Relaxed surfaces of ZrTa2B6 (P6/mmm)

Miller indices refer to the conventional cell with roughly a = 5.4 Å, c = 3.4 Å. A slab's termination, or an adsorbate's site, needn't be the most stable one. Unless it was free, the lattice is the bulk crystal's, which may come from another functional.

A (0001) slab (18 B, 6 Ta and 3 Zr atoms), relaxed in r2SCAN with the first 15 atoms held:
27
Lattice="5.3951 0 0 -2.6976 4.6723 0 0 0 23.4407" pbc="T T F"
B 1.848 0 6.298
B 3.547 0 6.298
B -0.924 1.601 6.298
B 0.924 1.601 6.298
B -1.773 3.072 6.298
B 1.773 3.072 6.298
Zr 0 0 7.852
Ta 2.698 1.557 8.007
Ta 0 3.115 8.007
B 1.813 0 9.626
B 3.582 0 9.626
B -0.907 1.57 9.626
B 0.907 1.57 9.626
B -1.791 3.102 9.626
B 1.791 3.102 9.626
Zr 0 0 11.302
Ta 2.698 1.557 11.313
Ta 0 3.115 11.313
B 1.805 0 13.012
B 3.59 0 13.012
B -0.902 1.563 13.012
B 0.902 1.563 13.012
B -1.795 3.109 13.012
B 1.795 3.109 13.012
Ta 2.698 1.557 14.505
Ta 0 3.115 14.505
Zr 0 0 14.755

A (0001) slab with H added as an adsorbate (54 B, 1 H, 18 Ta and 9 Zr atoms), relaxed in r2SCAN with the first 45 atoms held:
82
Lattice="0 9.3446 0 -8.0927 4.6723 0 0 0 23.4407" pbc="T T F"
B -0.924 1.601 6.298
B -3.622 3.072 6.298
B -1.773 3.072 6.298
B -6.244 4.672 6.298
B -4.546 4.672 6.298
B -0.849 4.672 6.298
B -7.169 6.273 6.298
B -3.622 6.273 6.298
B -1.773 6.273 6.298
B -6.319 7.744 6.298
B -4.471 7.744 6.298
B -0.924 7.744 6.298
B -7.243 9.345 6.298
B -3.547 9.345 6.298
B -1.848 9.345 6.298
B -6.319 10.945 6.298
B -4.471 10.945 6.298
B -7.169 12.416 6.298
Zr 0 0 7.852
Zr -2.698 4.672 7.852
Zr -5.395 9.345 7.852
Ta -2.698 1.557 8.007
Ta -5.395 3.115 8.007
Ta 0 3.115 8.007
Ta -5.395 6.23 8.007
Ta 0 6.23 8.007
Ta -2.698 7.787 8.007
B -0.907 1.57 9.626
B -3.604 3.102 9.626
B -1.791 3.102 9.626
B -6.279 4.672 9.626
B -4.511 4.672 9.626
B -0.884 4.672 9.626
B -7.186 6.243 9.626
B -3.604 6.243 9.626
B -1.791 6.243 9.626
B -6.302 7.774 9.626
B -4.488 7.774 9.626
B -0.907 7.774 9.626
B -7.208 9.345 9.626
B -3.582 9.345 9.626
B -1.813 9.345 9.626
B -6.302 10.915 9.626
B -4.488 10.915 9.626
B -7.186 12.447 9.626
Zr 0 0 11.308
Ta -2.697 1.558 11.316
Ta -5.395 3.115 11.316
Ta -0.001 3.115 11.32
Zr -2.697 4.673 11.306
Ta -5.395 6.229 11.32
Ta 0 6.229 11.318
Ta -2.698 7.786 11.318
Zr -5.394 9.347 11.305
B -0.902 1.565 13.019
B -3.598 3.113 13.016
B -1.803 3.11 13.011
B -6.286 4.674 13.019
B -4.498 4.666 13.011
B -0.894 4.669 13.022
B -7.191 6.233 13.018
B -3.603 6.232 13.022
B -1.797 6.232 13.019
B -6.298 7.782 12.989
B -4.494 7.781 13.015
B -0.903 7.781 13.011
B -7.2 9.343 13.015
B -3.591 9.346 13.015
B -1.805 9.346 13.013
B -6.296 10.908 13.015
B -4.491 10.911 13.015
B -7.189 12.454 13.013
Ta -2.696 1.557 14.51
Ta -5.396 3.116 14.51
Ta -5.407 6.24 14.519
Ta -8.078 7.782 14.519
Ta -2.695 7.79 14.508
Ta -8.092 10.906 14.508
Zr -5.394 9.346 14.743
Zr -2.697 4.674 14.752
Zr -0.013 9.323 14.75
H -6.414 7.579 15.658

A (0001) slab with H added as an adsorbate (54 B, 1 H, 18 Ta and 9 Zr atoms), relaxed in r2SCAN with the first 45 atoms held:
82
Lattice="0 9.3446 0 -8.0927 4.6723 0 0 0 23.4407" pbc="T T F"
B -0.924 1.601 6.298
B -3.622 3.072 6.298
B -1.773 3.072 6.298
B -6.244 4.672 6.298
B -4.546 4.672 6.298
B -0.849 4.672 6.298
B -7.169 6.273 6.298
B -3.622 6.273 6.298
B -1.773 6.273 6.298
B -6.319 7.744 6.298
B -4.471 7.744 6.298
B -0.924 7.744 6.298
B -7.243 9.345 6.298
B -3.547 9.345 6.298
B -1.848 9.345 6.298
B -6.319 10.945 6.298
B -4.471 10.945 6.298
B -7.169 12.416 6.298
Zr 0 0 7.852
Zr -2.698 4.672 7.852
Zr -5.395 9.345 7.852
Ta -2.698 1.557 8.007
Ta -5.395 3.115 8.007
Ta 0 3.115 8.007
Ta -5.395 6.23 8.007
Ta 0 6.23 8.007
Ta -2.698 7.787 8.007
B -0.907 1.57 9.626
B -3.604 3.102 9.626
B -1.791 3.102 9.626
B -6.279 4.672 9.626
B -4.511 4.672 9.626
B -0.884 4.672 9.626
B -7.186 6.243 9.626
B -3.604 6.243 9.626
B -1.791 6.243 9.626
B -6.302 7.774 9.626
B -4.488 7.774 9.626
B -0.907 7.774 9.626
B -7.208 9.345 9.626
B -3.582 9.345 9.626
B -1.813 9.345 9.626
B -6.302 10.915 9.626
B -4.488 10.915 9.626
B -7.186 12.447 9.626
Ta -2.697 1.558 11.318
Ta -5.395 3.116 11.318
Ta -0.001 3.115 11.32
Zr -2.698 4.672 11.303
Ta -5.395 6.229 11.32
Ta 0 6.229 11.318
Ta -2.698 7.786 11.318
Zr -5.394 9.346 11.307
Zr -0.001 9.343 11.307
B -0.903 1.564 13.016
B -3.599 3.112 13.018
B -1.801 3.111 13.013
B -6.287 4.673 13.016
B -4.498 4.668 13.013
B -0.897 4.677 13.013
B -7.192 6.233 13.007
B -3.594 6.234 13.013
B -1.797 6.233 13.018
B -6.296 7.784 13.007
B -4.493 7.78 13.016
B -0.903 7.781 13.014
B -7.201 9.344 13.016
B -3.591 9.344 13.014
B -1.804 9.346 13.014
B -6.298 10.907 13.014
B -4.492 10.908 13.014
B -7.19 12.455 13.014
Ta -5.405 6.236 14.515
Ta -8.083 7.781 14.515
Ta -2.698 7.791 14.51
Ta -8.089 10.904 14.51
Ta -2.697 10.898 14.51
Ta -5.399 12.458 14.51
Zr -2.698 4.672 14.751
Zr -0.01 9.327 14.752
Zr -5.385 9.363 14.752
H -6.744 7.008 15.748

A (0001) slab with OH added as an adsorbate (54 B, 1 H, 1 O, 18 Ta and 9 Zr atoms), relaxed in r2SCAN with the first 45 atoms held:
83
Lattice="0 9.3446 0 -8.0927 4.6723 0 0 0 23.4407" pbc="T T F"
B -0.924 1.601 6.298
B -3.622 3.072 6.298
B -1.773 3.072 6.298
B -6.244 4.672 6.298
B -4.546 4.672 6.298
B -0.849 4.672 6.298
B -7.169 6.273 6.298
B -3.622 6.273 6.298
B -1.773 6.273 6.298
B -6.319 7.744 6.298
B -4.471 7.744 6.298
B -0.924 7.744 6.298
B -7.243 9.345 6.298
B -3.547 9.345 6.298
B -1.848 9.345 6.298
B -6.319 10.945 6.298
B -4.471 10.945 6.298
B -7.169 12.416 6.298
Zr 0 0 7.852
Zr -2.698 4.672 7.852
Zr -5.395 9.345 7.852
Ta -2.698 1.557 8.007
Ta -5.395 3.115 8.007
Ta 0 3.115 8.007
Ta -5.395 6.23 8.007
Ta 0 6.23 8.007
Ta -2.698 7.787 8.007
B -0.907 1.57 9.626
B -3.604 3.102 9.626
B -1.791 3.102 9.626
B -6.279 4.672 9.626
B -4.511 4.672 9.626
B -0.884 4.672 9.626
B -7.186 6.243 9.626
B -3.604 6.243 9.626
B -1.791 6.243 9.626
B -6.302 7.774 9.626
B -4.488 7.774 9.626
B -0.907 7.774 9.626
B -7.208 9.345 9.626
B -3.582 9.345 9.626
B -1.813 9.345 9.626
B -6.302 10.915 9.626
B -4.488 10.915 9.626
B -7.186 12.447 9.626
Zr 0 -0.001 11.307
Ta -2.698 1.558 11.324
Ta -0.001 3.115 11.324
Zr -2.696 4.67 11.31
Ta -5.398 6.23 11.316
Ta -2.697 7.79 11.316
Zr -5.395 9.344 11.303
Ta -8.09 10.904 11.315
Ta -5.398 12.458 11.315
B -0.903 1.563 13
B -3.602 3.105 13.016
B -1.796 3.111 13.027
B -6.292 4.667 13.015
B -4.505 4.664 13.008
B -0.888 4.672 13.016
B -7.191 6.237 13.018
B -3.601 6.238 12.999
B -1.787 6.233 13.008
B -6.303 7.785 13.013
B -4.497 7.788 13.01
B -0.896 7.783 13.015
B -1.806 9.346 13.018
B -7.194 9.355 13.007
B -3.591 9.351 13.013
B -6.295 10.904 13.012
B -4.505 10.908 13.007
B -7.188 12.449 13.018
Ta -5.392 3.117 14.511
Ta -5.377 6.224 14.495
Ta -0.003 6.227 14.511
Ta -8.091 7.79 14.527
Ta -2.702 7.769 14.495
Ta -2.7 10.902 14.527
Zr -2.722 4.715 14.739
Zr -5.39 9.336 14.738
Zr -0.012 0.021 14.759
O -0.981 1.699 15.948
H -1.078 1.867 16.891

A (0001) slab with OH added as an adsorbate (54 B, 1 H, 1 O, 18 Ta and 9 Zr atoms), relaxed in r2SCAN with the first 45 atoms held:
83
Lattice="0 9.3446 0 -8.0927 4.6723 0 0 0 23.4407" pbc="T T F"
B -0.924 1.601 6.298
B -3.622 3.072 6.298
B -1.773 3.072 6.298
B -6.244 4.672 6.298
B -4.546 4.672 6.298
B -0.849 4.672 6.298
B -7.169 6.273 6.298
B -3.622 6.273 6.298
B -1.773 6.273 6.298
B -6.319 7.744 6.298
B -4.471 7.744 6.298
B -0.924 7.744 6.298
B -7.243 9.345 6.298
B -3.547 9.345 6.298
B -1.848 9.345 6.298
B -6.319 10.945 6.298
B -4.471 10.945 6.298
B -7.169 12.416 6.298
Zr 0 0 7.852
Zr -2.698 4.672 7.852
Zr -5.395 9.345 7.852
Ta -2.698 1.557 8.007
Ta -5.395 3.115 8.007
Ta 0 3.115 8.007
Ta -5.395 6.23 8.007
Ta 0 6.23 8.007
Ta -2.698 7.787 8.007
B -0.907 1.57 9.626
B -3.604 3.102 9.626
B -1.791 3.102 9.626
B -6.279 4.672 9.626
B -4.511 4.672 9.626
B -0.884 4.672 9.626
B -7.186 6.243 9.626
B -3.604 6.243 9.626
B -1.791 6.243 9.626
B -6.302 7.774 9.626
B -4.488 7.774 9.626
B -0.907 7.774 9.626
B -7.208 9.345 9.626
B -3.582 9.345 9.626
B -1.813 9.345 9.626
B -6.302 10.915 9.626
B -4.488 10.915 9.626
B -7.186 12.447 9.626
Ta -2.7 1.559 11.315
Ta -5.393 3.114 11.315
Zr -8.091 4.674 11.31
Zr -2.698 4.672 11.298
Ta -5.396 6.23 11.325
Ta -0.002 6.231 11.315
Ta -8.092 7.787 11.325
Ta -2.696 7.786 11.315
Zr -5.396 9.342 11.31
B -0.903 1.566 13.014
B -3.599 3.111 13.012
B -1.805 3.109 13.001
B -6.285 4.673 13.014
B -4.497 4.664 13.001
B -0.898 4.681 13.001
B -7.19 6.237 13.024
B -3.59 6.235 13.001
B -1.796 6.234 13.012
B -6.298 7.78 13.024
B -4.492 7.778 13.014
B -0.901 7.784 13.013
B -7.203 9.344 13.014
B -3.592 9.342 13.012
B -1.803 9.347 13.012
B -6.299 10.905 13.012
B -4.494 10.906 13.013
B -7.189 12.457 13.012
Ta -0.032 3.133 14.534
Ta -5.364 6.212 14.534
Ta -2.697 7.791 14.505
Ta -8.089 10.904 14.505
Ta -2.698 10.898 14.505
Ta -5.399 12.457 14.505
Zr -2.698 4.672 14.731
Zr -0.005 9.336 14.746
Zr -5.39 9.353 14.746
O -6.744 7.008 15.983
H -6.744 7.008 16.944
